Relaxed surfaces of TmNi4Zn (F-43m)

Miller indices refer to the conventional cell with roughly a = 6.8 Å. A slab's termination, or an adsorbate's site, needn't be the most stable one. Unless it was free, the lattice is the bulk crystal's, which may come from another functional.

A (111) slab (8 Ni, 2 Tm and 2 Zn atoms), relaxed in RPBE with the first 6 atoms held:
12
Lattice="4.9127 0 0 -2.4564 4.2545 0 0 0 21.8226" pbc="T T F"
Zn 2.456 1.418 6.662
Ni 0 2.836 6.896
Tm 0 0 7.424
Ni 2.456 0.012 8.911
Ni 1.239 2.121 8.911
Ni 3.674 2.121 8.911
Zn 0 0 10.425
Ni 2.456 1.418 10.884
Tm 0 2.836 11.466
Ni 1.218 0.703 12.823
Ni 3.695 0.703 12.823
Ni 2.456 2.849 12.823

A (111) slab (8 Ni, 2 Tm and 2 Zn atoms), relaxed in RPBE with the first 6 atoms held:
12
Lattice="4.9127 0 0 -2.4564 4.2545 0 0 0 21.8226" pbc="T T F"
Ni 1.217 0.703 6.5
Ni 3.696 0.703 6.5
Ni 2.456 2.849 6.5
Tm 0 2.836 7.909
Ni 2.456 1.418 8.423
Zn 0 0 8.911
Ni 2.456 0.008 10.418
Ni 1.235 2.123 10.418
Ni 3.678 2.123 10.418
Tm 0 0 11.902
Ni 0 2.836 12.434
Zn 2.456 1.418 12.66

A (111) slab with C added as an adsorbate (1 C, 24 Ni, 6 Tm and 6 Zn atoms), relaxed in RPBE with the first 18 atoms held:
37
Lattice="0 8.509 0 -7.3691 4.2545 0 0 0 21.8226" pbc="T T F"
Zn -2.456 1.418 6.662
Zn -4.913 5.673 6.662
Zn 0 5.673 6.662
Ni -4.913 2.836 6.896
Ni 0 2.836 6.896
Ni -2.456 7.091 6.896
Tm 0 0 7.424
Tm -2.456 4.255 7.424
Tm -4.913 8.509 7.424
Ni -3.674 2.121 8.911
Ni -1.239 2.121 8.911
Ni -4.913 4.267 8.911
Ni 0 4.267 8.911
Ni -6.13 6.376 8.911
Ni -3.695 6.376 8.911
Ni -1.217 6.376 8.911
Ni -2.456 8.521 8.911
Ni -6.152 10.63 8.911
Zn 0 0 10.372
Zn -2.456 4.255 10.419
Zn -4.913 8.509 10.419
Ni -2.435 1.406 10.896
Ni -4.934 5.66 10.896
Ni 0 5.697 10.896
Tm -4.919 2.84 11.47
Tm 0 2.829 11.47
Tm -2.45 7.095 11.47
Ni -2.469 2.866 12.815
Ni -1.247 4.938 12.815
Ni -3.653 4.96 12.815
Ni -4.9 7.12 12.815
Ni -6.122 9.192 12.815
Ni -3.716 9.215 12.815
Ni -1.304 0.753 12.991
Ni -6.065 5.007 12.991
Ni 0 7.003 12.991
C 0 0 13.902

A (111) slab with C added as an adsorbate (1 C, 24 Ni, 6 Tm and 6 Zn atoms), relaxed in RPBE with the first 18 atoms held:
37
Lattice="0 8.509 0 -7.3691 4.2545 0 0 0 21.8226" pbc="T T F"
Zn -2.456 1.418 6.662
Zn -4.913 5.673 6.662
Zn 0 5.673 6.662
Ni -4.913 2.836 6.896
Ni 0 2.836 6.896
Ni -2.456 7.091 6.896
Tm 0 0 7.424
Tm -2.456 4.255 7.424
Tm -4.913 8.509 7.424
Ni -3.674 2.121 8.911
Ni -1.239 2.121 8.911
Ni -4.913 4.267 8.911
Ni 0 4.267 8.911
Ni -6.13 6.376 8.911
Ni -3.695 6.376 8.911
Ni -1.217 6.376 8.911
Ni -2.456 8.521 8.911
Ni -6.152 10.63 8.911
Zn -2.42 4.234 10.401
Zn -0.037 8.488 10.4
Zn -4.913 8.552 10.4
Ni -2.456 1.419 10.885
Ni -4.913 5.673 10.912
Ni 0 5.672 10.885
Tm -4.913 2.857 11.463
Tm -7.349 7.079 11.466
Tm -2.475 7.081 11.463
Ni -6.425 4.795 12.815
Ni -3.406 4.803 12.815
C -4.918 5.676 12.843
Ni -4.909 7.421 12.815
Ni -2.339 2.782 12.863
Ni -1.123 4.889 12.863
Ni -0.121 7.032 12.866
Ni -1.336 9.144 12.865
Ni -6.131 9.349 12.865
Ni -3.695 9.353 12.866

A (111) slab with O added as an adsorbate (24 Ni, 1 O, 6 Tm and 6 Zn atoms), relaxed in RPBE with the first 18 atoms held:
37
Lattice="0 8.509 0 -7.3691 4.2545 0 0 0 21.8226" pbc="T T F"
Zn -2.456 1.418 6.662
Zn -4.913 5.673 6.662
Zn 0 5.673 6.662
Ni -4.913 2.836 6.896
Ni 0 2.836 6.896
Ni -2.456 7.091 6.896
Tm 0 0 7.424
Tm -2.456 4.255 7.424
Tm -4.913 8.509 7.424
Ni -3.674 2.121 8.911
Ni -1.239 2.121 8.911
Ni -4.913 4.267 8.911
Ni 0 4.267 8.911
Ni -6.13 6.376 8.911
Ni -3.695 6.376 8.911
Ni -1.217 6.376 8.911
Ni -2.456 8.521 8.911
Ni -6.152 10.63 8.911
Zn 0 0 10.42
Zn -2.456 4.254 10.368
Zn -4.913 8.509 10.42
Ni -2.456 1.451 10.895
Ni -4.884 5.656 10.895
Ni -0.029 5.656 10.895
Tm -4.897 2.845 11.466
Tm -0.016 2.845 11.466
Tm -2.456 7.072 11.466
Ni -6.169 4.961 12.79
Ni -4.925 7.116 12.79
Ni -6.113 9.216 12.79
Ni -3.7 9.195 12.79
Ni -1.212 9.195 12.79
Ni -7.357 11.371 12.79
Ni -2.456 2.773 12.983
Ni -3.74 4.995 12.983
Ni -1.173 4.995 12.983
O -2.456 4.254 14.054

A (111) slab with O added as an adsorbate (24 Ni, 1 O, 6 Tm and 6 Zn atoms), relaxed in RPBE with the first 18 atoms held:
37
Lattice="0 8.509 0 -7.3691 4.2545 0 0 0 21.8226" pbc="T T F"
Ni -1.217 0.703 6.5
Ni -2.456 2.849 6.5
Ni -6.152 4.957 6.5
Ni -3.673 4.957 6.5
Ni -1.239 4.957 6.5
Ni -4.913 7.104 6.5
Ni 0 7.104 6.5
Ni -6.13 9.212 6.5
Ni -3.696 9.212 6.5
Tm -4.913 2.836 7.909
Tm 0 2.836 7.909
Tm -2.456 7.091 7.909
Ni -2.456 1.418 8.423
Ni -4.913 5.673 8.423
Ni 0 5.673 8.423
Zn 0 0 8.911
Zn -2.456 4.255 8.911
Zn -4.913 8.509 8.911
Ni -3.682 2.132 10.378
Ni -1.233 2.129 10.43
Ni -4.924 4.267 10.442
Ni -0.028 4.278 10.4
Ni -6.157 6.392 10.35
Ni -3.694 6.367 10.398
Ni -1.219 6.397 10.423
Ni -2.437 8.523 10.427
Ni -6.15 10.642 10.404
Tm -2.443 4.25 11.893
Tm -4.924 8.466 11.853
Tm -7.307 4.323 12.064
Ni -2.538 7.039 12.429
Ni -4.857 11.238 12.411
Ni -7.283 7.173 12.457
Zn -7.347 9.913 12.626
Zn -2.589 9.885 12.633
Zn -4.727 5.629 12.974
O -6.653 5.744 13.497
